Relaxed crystal structures

CeCd2F8 (I-42m), relaxed in r2SCAN:
{"group": "I-42m", "cell": {"a": 5.249, "c": 11.619}, "sites": [["Ce", "2a", 0, 0, 0], ["Cd", "4e", 0, 0, 0.3196], ["F", "8i", 0.1892, 0.1892, 0.1692], ["F", "8i", 0.2259, 0.2259, 0.4387]]}

K2CdSn4 (I-42m), relaxed in r2SCAN:
{"group": "I-42m", "cell": {"a": 8.787, "c": 6.862}, "sites": [["Cd", "2a", 0, 0, 0], ["K", "4c", 0, 0.5, 0], ["Sn", "8i", 0.1264, 0.1264, 0.3623]]}

Cs2CdGeTe4 (I-42m), relaxed in r2SCAN:
{"group": "I-42m", "cell": {"a": 9.206, "c": 7.451}, "sites": [["Cd", "2a", 0, 0, 0], ["Ge", "2b", 0, 0, 0.5], ["Cs", "4c", 0, 0.5, 0], ["Te", "8i", 0.1555, 0.1555, 0.2764]]}

Cs2CdTiTe4 (I-42m), relaxed in r2SCAN:
{"group": "I-42m", "cell": {"a": 9.319, "c": 7.237}, "sites": [["Cd", "2a", 0, 0, 0], ["Ti", "2b", 0, 0, 0.5], ["Cs", "4c", 0, 0.5, 0], ["Te", "8i", 0.1582, 0.1582, 0.2748]]}

K4Cd2SnAs4 (I-42m), relaxed in r2SCAN:
{"group": "I-42m", "cell": {"a": 6.765, "c": 14.65}, "sites": [["Sn", "2a", 0, 0, 0], ["Cd", "4c", 0, 0.5, 0], ["As", "8i", 0.2286, 0.2286, 0.0995], ["K", "8i", 0.2829, 0.2829, 0.835]]}
